Relaxed structures: F-43m ScNiSb(110) on P42/mnm TiO2(110)

3 cells of ScNiSb(110) on 4 of TiO2(110), with [001] along [001]; the film is strained by +0.8% and −2.5% in the plane and +0.6% along its normal. The learned potential PET-MAD placed the film on the substrate, for up to three pairs of terminations. DFT then relaxed up to 6 Å on each side of the interface, with the rest of the substrate held and the rest of the film rigid, and the same atoms of each slab alone.

The interface (33 Ni, 96 O, 33 Sb, 33 Sc and 48 Ti atoms), relaxed in r2SCAN+rVV10:
243
Lattice="5.9148 0 0 0 12.9754 0 0 0 56" pbc="T T F"
O 0.01 6.484 6.941
O 2.968 6.484 6.941
O 0.01 12.972 6.941
O 2.968 12.972 6.941
Ti 1.497 0.003 8.003
Ti 4.454 0.003 8.003
Ti 1.497 6.491 8.003
Ti 4.454 6.491 8.003
O 1.484 2.026 8.069
O 4.441 2.026 8.069
O 1.485 4.46 8.075
O 4.442 4.46 8.075
O 1.484 8.514 8.069
O 4.441 8.514 8.069
O 1.485 10.948 8.075
O 4.442 10.948 8.075
Ti 0.004 3.245 8.397
Ti 2.961 3.245 8.397
Ti 0.004 9.732 8.397
Ti 2.961 9.732 8.397
O 0 0.003 9.48
O 2.958 0.003 9.48
O 0 6.491 9.48
O 2.958 6.491 9.48
O 0 3.242 10.194
O 2.957 3.242 10.194
O 0 9.73 10.194
O 2.957 9.73 10.194
Ti 0.012 -0.001 11.332
Ti 2.969 -0.001 11.332
Ti 0.012 6.487 11.332
Ti 2.969 6.487 11.332
O 1.478 1.298 11.441
O 4.436 1.298 11.441
O 1.478 5.187 11.44
O 4.435 5.187 11.44
O 1.478 7.786 11.441
O 4.436 7.786 11.441
O 1.478 11.675 11.44
O 4.435 11.675 11.44
Ti 1.478 3.243 11.552
Ti 4.436 3.243 11.552
Ti 1.478 9.731 11.552
Ti 4.436 9.731 11.552
O 0 3.244 12.728
O 2.957 3.244 12.728
O 0 9.732 12.728
O 2.957 9.732 12.728
O 0 0 13.432
O 2.957 0 13.432
O 0 6.488 13.432
O 2.957 6.488 13.432
Ti 1.479 0 14.702
Ti 4.436 0 14.702
O 1.479 1.974 14.702
O 4.436 1.974 14.702
Ti 0 3.244 14.702
Ti 2.957 3.244 14.702
O 1.479 4.514 14.702
O 4.436 4.514 14.702
Ti 1.479 6.488 14.702
Ti 4.436 6.488 14.702
O 1.479 8.462 14.702
O 4.436 8.462 14.702
Ti 0 9.732 14.702
Ti 2.957 9.732 14.702
O 1.479 11.001 14.702
O 4.436 11.001 14.702
O 0 0 15.972
O 2.957 0 15.972
O 0 6.488 15.972
O 2.957 6.488 15.972
O 0 3.244 16.676
O 2.957 3.244 16.676
O 0 9.732 16.676
O 2.957 9.732 16.676
Ti 0 0 17.946
Ti 2.957 0 17.946
O 1.479 1.27 17.946
O 4.436 1.27 17.946
Ti 1.479 3.244 17.946
Ti 4.436 3.244 17.946
O 1.479 5.218 17.946
O 4.436 5.218 17.946
Ti 0 6.488 17.946
Ti 2.957 6.488 17.946
O 1.479 7.758 17.946
O 4.436 7.758 17.946
Ti 1.479 9.732 17.946
Ti 4.436 9.732 17.946
O 1.479 11.705 17.946
O 4.436 11.705 17.946
O 0 3.244 19.216
O 2.957 3.244 19.216
O 0 9.732 19.216
O 2.957 9.732 19.216
O 0 0 19.92
O 2.957 0 19.92
O 0 6.488 19.92
O 2.957 6.488 19.92
Ti 4.439 6.487 21.11
Ti 1.469 12.97 21.127
Ti 4.446 12.973 21.115
O 1.486 1.948 21.202
O 4.436 1.957 21.232
Ti 2.95 3.236 21.194
Ti 0.013 3.265 21.168
O 1.473 4.511 21.193
O 4.451 4.503 21.215
O 1.47 8.462 21.214
O 4.451 8.465 21.216
Ti 0.006 9.71 21.17
Ti 2.952 9.736 21.203
O 1.486 11.016 21.197
O 4.434 11.009 21.21
Ti 1.601 6.487 21.269
O 2.981 6.481 22.439
O 5.896 6.484 22.521
O 5.894 12.943 22.484
O 2.981 12.955 22.464
O 0.064 3.246 23.191
O 2.907 3.279 23.183
O 2.933 9.723 23.195
O 0.025 9.762 23.21
Ti 2.913 0.021 24.249
Ti 4.432 3.158 24.235
Ti 0.014 6.49 24.295
Ti 4.417 9.83 24.317
Ti 0.03 12.961 24.324
O 1.471 1.264 24.47
O 1.497 11.701 24.478
O 4.439 1.22 24.579
O 1.424 5.232 24.641
O 1.43 7.735 24.625
Ti 1.431 3.246 24.675
Ti 1.414 9.726 24.66
O 4.459 5.207 24.825
O 4.462 7.744 24.844
O 4.405 11.796 24.797
Ti 2.931 6.465 25.022
O 3.094 3.101 25.727
O 5.795 3.229 25.728
O 5.801 9.719 25.754
O 3.059 9.787 25.757
Sc 4.361 4.259 26.915
Sc 4.354 8.601 26.944
Sc 4.235 12.79 27.281
Ni 2.679 2.095 27.442
Ni 2.739 6.398 27.399
Sb 1.236 12.877 27.4
Ni 2.651 10.662 27.505
Sb 1.475 4.319 27.906
Sb 1.434 8.429 27.897
Sb 4.163 2.065 29.501
Sb 4.149 10.673 29.538
Ni 5.589 12.856 29.547
Sc 1.19 1.982 29.591
Ni 5.609 4.207 29.622
Sb 4.113 6.374 29.559
Ni 5.591 8.537 29.643
Sc 1.176 10.762 29.602
Sc 1.095 6.375 29.816
Ni 2.664 2.035 31.743
Sc 4.123 4.2 31.734
Sc 4.118 8.533 31.747
Sc 4.127 12.862 31.705
Sb 1.172 4.173 31.791
Ni 2.659 6.367 31.8
Sb 1.17 8.566 31.795
Ni 2.659 10.706 31.752
Sb 1.166 12.86 31.763
Sc 1.169 2.043 33.909
Sb 4.129 2.043 33.907
Ni 5.606 4.206 33.909
Sc 1.169 6.369 33.909
Sb 4.129 6.368 33.907
Ni 5.606 8.531 33.909
Sc 1.169 10.694 33.909
Sb 4.129 10.693 33.907
Ni 5.606 12.856 33.909
Ni 2.649 2.044 36.066
Sb 1.171 4.205 36.064
Sc 4.126 4.206 36.066
Ni 2.649 6.369 36.066
Sb 1.171 8.53 36.064
Sc 4.126 8.531 36.066
Ni 2.649 10.694 36.066
Sb 1.171 12.855 36.064
Sc 4.126 12.856 36.066
Sc 1.169 2.043 38.223
Sb 4.129 2.043 38.221
Ni 5.606 4.206 38.223
Sc 1.169 6.369 38.223
Sb 4.129 6.368 38.221
Ni 5.606 8.531 38.223
Sc 1.169 10.694 38.223
Sb 4.129 10.693 38.221
Ni 5.606 12.856 38.223
Ni 2.649 2.044 40.38
Sb 1.171 4.205 40.378
Sc 4.126 4.206 40.38
Ni 2.649 6.369 40.38
Sb 1.171 8.53 40.378
Sc 4.126 8.531 40.38
Ni 2.649 10.694 40.38
Sb 1.171 12.855 40.378
Sc 4.126 12.856 40.38
Sc 1.169 2.043 42.537
Sb 4.129 2.043 42.535
Ni 5.606 4.206 42.537
Sc 1.169 6.369 42.537
Sb 4.129 6.368 42.535
Ni 5.606 8.531 42.537
Sc 1.169 10.694 42.537
Sb 4.129 10.693 42.535
Ni 5.606 12.856 42.537
Ni 2.647 2.041 44.672
Sb 1.173 4.205 44.671
Sc 4.128 4.206 44.674
Ni 2.647 6.366 44.672
Sb 1.173 8.53 44.671
Sc 4.128 8.531 44.674
Ni 2.647 10.691 44.672
Sb 1.173 12.855 44.671
Sc 4.128 12.856 44.674
Sc 1.166 2.042 46.849
Sb 4.134 2.043 46.815
Ni 5.599 4.205 46.798
Sc 1.166 6.367 46.849
Sb 4.134 6.368 46.815
Ni 5.599 8.53 46.798
Sc 1.166 10.692 46.849
Sb 4.134 10.694 46.815
Ni 5.599 12.855 46.798
Ni 2.542 2.04 48.821
Ni 2.542 6.365 48.821
Ni 2.542 10.691 48.821
Sc 4.085 4.207 48.896
Sc 4.085 8.532 48.896
Sc 4.085 12.858 48.896
Sb 1.131 4.203 49.117
Sb 1.131 8.528 49.117
Sb 1.131 12.853 49.117

The strained slab of F-43m ScNiSb(110) alone (33 Ni, 33 Sb and 33 Sc atoms), relaxed in r2SCAN+rVV10:
99
Lattice="5.9148 0 0 0 12.9754 0 0 0 35.84" pbc="T T F"
Sb 1.125 4.079 7.01
Sb 1.125 8.404 7.01
Sb 1.125 12.729 7.01
Sc 4.086 4.079 7.245
Sc 4.086 8.404 7.245
Sc 4.086 12.729 7.245
Ni 2.599 1.916 7.327
Ni 2.599 6.241 7.327
Ni 2.599 10.566 7.327
Sc 1.211 1.916 9.282
Sb 4.18 1.916 9.314
Ni 5.599 4.079 9.321
Sc 1.211 6.241 9.282
Sb 4.18 6.241 9.314
Ni 5.599 8.404 9.322
Sc 1.211 10.566 9.282
Sb 4.18 10.566 9.314
Ni 5.599 12.729 9.322
Ni 2.691 1.916 11.463
Sb 1.207 4.079 11.453
Sc 4.159 4.079 11.46
Ni 2.691 6.241 11.463
Sb 1.207 8.404 11.453
Sc 4.159 8.404 11.46
Ni 2.691 10.566 11.463
Sb 1.207 12.729 11.453
Sc 4.159 12.729 11.46
Sc 1.212 1.917 13.608
Sb 4.172 1.916 13.606
Ni 5.649 4.079 13.607
Sc 1.212 6.242 13.608
Sb 4.172 6.241 13.606
Ni 5.649 8.405 13.607
Sc 1.212 10.567 13.608
Sb 4.172 10.566 13.606
Ni 5.649 12.73 13.607
Ni 2.692 1.917 15.764
Sb 1.215 4.078 15.763
Sc 4.17 4.079 15.765
Ni 2.692 6.242 15.764
Sb 1.215 8.403 15.763
Sc 4.17 8.404 15.765
Ni 2.692 10.567 15.764
Sb 1.215 12.729 15.763
Sc 4.17 12.729 15.765
Sc 1.212 1.917 17.922
Sb 4.172 1.916 17.92
Ni 5.649 4.079 17.921
Sc 1.212 6.242 17.922
Sb 4.172 6.241 17.92
Ni 5.649 8.405 17.921
Sc 1.212 10.567 17.922
Sb 4.172 10.566 17.92
Ni 5.649 12.73 17.921
Ni 2.692 1.917 20.078
Sb 1.215 4.078 20.077
Sc 4.17 4.079 20.079
Ni 2.692 6.242 20.078
Sb 1.215 8.403 20.077
Sc 4.17 8.404 20.079
Ni 2.692 10.567 20.078
Sb 1.215 12.729 20.077
Sc 4.17 12.729 20.079
Sc 1.212 1.917 22.236
Sb 4.172 1.916 22.234
Ni 5.649 4.079 22.235
Sc 1.212 6.242 22.236
Sb 4.172 6.241 22.234
Ni 5.649 8.405 22.235
Sc 1.212 10.567 22.236
Sb 4.172 10.566 22.234
Ni 5.649 12.73 22.235
Ni 2.69 1.914 24.371
Sb 1.216 4.078 24.37
Sc 4.171 4.079 24.372
Ni 2.69 6.239 24.371
Sb 1.216 8.403 24.37
Sc 4.171 8.404 24.372
Ni 2.69 10.564 24.371
Sb 1.216 12.728 24.37
Sc 4.171 12.73 24.372
Sc 1.209 1.915 26.548
Sb 4.178 1.916 26.514
Ni 5.642 4.078 26.497
Sc 1.209 6.24 26.548
Sb 4.178 6.242 26.514
Ni 5.642 8.403 26.497
Sc 1.209 10.566 26.548
Sb 4.178 10.567 26.514
Ni 5.642 12.728 26.497
Ni 2.585 1.913 28.519
Ni 2.585 6.239 28.519
Ni 2.585 10.564 28.519
Sc 4.129 4.08 28.594
Sc 4.129 8.406 28.594
Sc 4.129 12.731 28.594
Sb 1.175 4.076 28.816
Sb 1.175 8.401 28.816
Sb 1.175 12.726 28.816
